Relaxed structures: Fr2CuAgTiTe4

In Fr2CuAgTiTe4, every Te atom was replaced by S or Se. Each began in the structure of Fr2CuAgTiTe4, and the atoms and the lattice relaxed within its symmetry.

Fr2CuAgTiTe4 (C222), relaxed in HSE06 (our DFT code):
{"group": "C222", "cell": {"a": 6.592, "b": 15.6, "c": 6.342}, "sites": [["Ag", "2a", 0, 0, 0], ["Cu", "2c", 0, 0.5, 0.5], ["Fr", "4k", 0.25, 0.25, 0.253], ["Te", "8l", 0.2235, 0.4039, 0.7543], ["Ti", "2b", 0, 0.5, 0]]}

Fr2CuAgTiTe4 (C222), relaxed in r2SCAN+D3(BJ)-ATM (our DFT code):
{"group": "C222", "cell": {"a": 6.463, "b": 15.543, "c": 6.243}, "sites": [["Ag", "2a", 0, 0, 0], ["Cu", "2c", 0, 0.5, 0.5], ["Fr", "4k", 0.25, 0.25, 0.2509], ["Te", "8l", 0.2285, 0.4033, 0.7473], ["Ti", "2b", 0, 0.5, 0]]}

Fr2CuAgTiTe4 (C222), relaxed in HISS+SOC (our DFT code):
{"group": "C222", "cell": {"a": 6.581, "b": 15.474, "c": 6.332}, "sites": [["Ag", "2a", 0, 0, 0], ["Cu", "2c", 0, 0.5, 0.5], ["Fr", "4k", 0.25, 0.25, 0.2548], ["Te", "8l", 0.223, 0.4033, 0.7552], ["Ti", "2b", 0, 0.5, 0]]}

Fr2CuAgTiS4 (C222), relaxed in PBEsol (our DFT code):
{"group": "C222", "cell": {"a": 5.942, "b": 13.987, "c": 5.63}, "sites": [["Ag", "2a", 0, 0, 0], ["Cu", "2c", 0, 0.5, 0.5], ["Fr", "4k", 0.25, 0.25, 0.2583], ["S", "8l", 0.2147, 0.4075, 0.7561], ["Ti", "2b", 0, 0.5, 0]]}

Fr2CuAgTiS4 (C222), relaxed in r2SCAN+D3(BJ)-ATM (our DFT code):
{"group": "C222", "cell": {"a": 6.03, "b": 14.144, "c": 5.682}, "sites": [["Ag", "2a", 0, 0, 0], ["Cu", "2c", 0, 0.5, 0.5], ["Fr", "4k", 0.25, 0.25, 0.2603], ["S", "8l", 0.2121, 0.4082, 0.7574], ["Ti", "2b", 0, 0.5, 0]]}

Fr2CuAgTiS4 (C222), relaxed in TM (VASP):
{"group": "C222", "cell": {"a": 5.973, "b": 13.995, "c": 5.658}, "sites": [["Ag", "2a", 0, 0, 0], ["Cu", "2c", 0, 0.5, 0.5], ["Fr", "4k", 0.25, 0.25, 0.2584], ["S", "8l", 0.215, 0.4065, 0.7553], ["Ti", "2b", 0, 0.5, 0]]}

Fr2CuAgTiSe4 (C222), relaxed in PBEsol (our DFT code):
{"group": "C222", "cell": {"a": 6.116, "b": 14.46, "c": 5.838}, "sites": [["Ag", "2a", 0, 0, 0], ["Cu", "2c", 0, 0.5, 0.5], ["Fr", "4k", 0.25, 0.25, 0.2561], ["Se", "8l", 0.2201, 0.4044, 0.7533], ["Ti", "2b", 0, 0.5, 0]]}

Fr2CuAgTiSe4 (C222), relaxed in r2SCAN (our DFT code):
{"group": "C222", "cell": {"a": 6.261, "b": 14.728, "c": 5.933}, "sites": [["Ag", "2a", 0, 0, 0], ["Cu", "2c", 0, 0.5, 0.5], ["Fr", "4k", 0.25, 0.25, 0.2587], ["Se", "8l", 0.2161, 0.4061, 0.756], ["Ti", "2b", 0, 0.5, 0]]}

Fr2CuAgTiSe4 (C222), relaxed in r2SCAN+D3(BJ)-ATM (our DFT code):
{"group": "C222", "cell": {"a": 6.199, "b": 14.628, "c": 5.891}, "sites": [["Ag", "2a", 0, 0, 0], ["Cu", "2c", 0, 0.5, 0.5], ["Fr", "4k", 0.25, 0.25, 0.2583], ["Se", "8l", 0.2178, 0.4053, 0.7547], ["Ti", "2b", 0, 0.5, 0]]}

Fr2CuAgTiSe4 (C222), relaxed in TM (VASP):
{"group": "C222", "cell": {"a": 6.132, "b": 14.505, "c": 5.855}, "sites": [["Ag", "2a", 0, 0, 0], ["Cu", "2c", 0, 0.5, 0.5], ["Fr", "4k", 0.25, 0.25, 0.2556], ["Se", "8l", 0.2208, 0.4039, 0.7521], ["Ti", "2b", 0, 0.5, 0]]}

Fr2CuAgTiSe4 (C222), relaxed in HISS+SOC (our DFT code):
{"group": "C222", "cell": {"a": 6.319, "b": 14.597, "c": 5.97}, "sites": [["Ag", "2a", 0, 0, 0], ["Cu", "2c", 0, 0.5, 0.5], ["Fr", "4k", 0.25, 0.25, 0.263], ["Se", "8l", 0.2122, 0.4054, 0.763], ["Ti", "2b", 0, 0.5, 0]]}

Fr2CuAgTiSe4 (C222), held on the lattice of Fr2CuAgTiTe4, relaxed in HSE06 (our DFT code):
{"group": "C222", "cell": {"a": 6.592, "b": 15.595, "c": 6.343}, "sites": [["Ag", "2a", 0, 0, 0], ["Cu", "2c", 0, 0.5, 0.5], ["Fr", "4k", 0.25, 0.25, 0.2544], ["Se", "8l", 0.205, 0.4122, 0.7697], ["Ti", "2b", 0, 0.5, 0]]}

Fr2CuAgTiSe4 (C222), held on the lattice of Fr2CuAgTiTe4, relaxed in PBEsol (our DFT code):
{"group": "C222", "cell": {"a": 6.371, "b": 15.327, "c": 6.177}, "sites": [["Ag", "2a", 0, 0, 0], ["Cu", "2c", 0, 0.5, 0.5], ["Fr", "4k", 0.25, 0.25, 0.2536], ["Se", "8l", 0.2121, 0.4113, 0.7601], ["Ti", "2b", 0, 0.5, 0]]}

Fr2CuAgTiSe4 (C222), held on the lattice of Fr2CuAgTiTe4, relaxed in r2SCAN (our DFT code):
{"group": "C222", "cell": {"a": 6.534, "b": 15.65, "c": 6.297}, "sites": [["Ag", "2a", 0, 0, 0], ["Cu", "2c", 0, 0.5, 0.5], ["Fr", "4k", 0.25, 0.25, 0.2541], ["Se", "8l", 0.2074, 0.4128, 0.7635], ["Ti", "2b", 0, 0.5, 0]]}

Fr2CuAgTiSe4 (C222), held on the lattice of Fr2CuAgTiTe4, relaxed in r2SCAN+D3(BJ)-ATM (our DFT code):
{"group": "C222", "cell": {"a": 6.464, "b": 15.533, "c": 6.245}, "sites": [["Ag", "2a", 0, 0, 0], ["Cu", "2c", 0, 0.5, 0.5], ["Fr", "4k", 0.25, 0.25, 0.2545], ["Se", "8l", 0.2093, 0.4119, 0.7621], ["Ti", "2b", 0, 0.5, 0]]}

Fr2CuAgTiSe4 (C222), held on the lattice of Fr2CuAgTiTe4, relaxed in TM (VASP):
{"group": "C222", "cell": {"a": 6.38, "b": 15.388, "c": 6.18}, "sites": [["Ag", "2a", 0, 0, 0], ["Cu", "2c", 0, 0.5, 0.5], ["Fr", "4k", 0.25, 0.25, 0.2541], ["Se", "8l", 0.2124, 0.4104, 0.7593], ["Ti", "2b", 0, 0.5, 0]]}
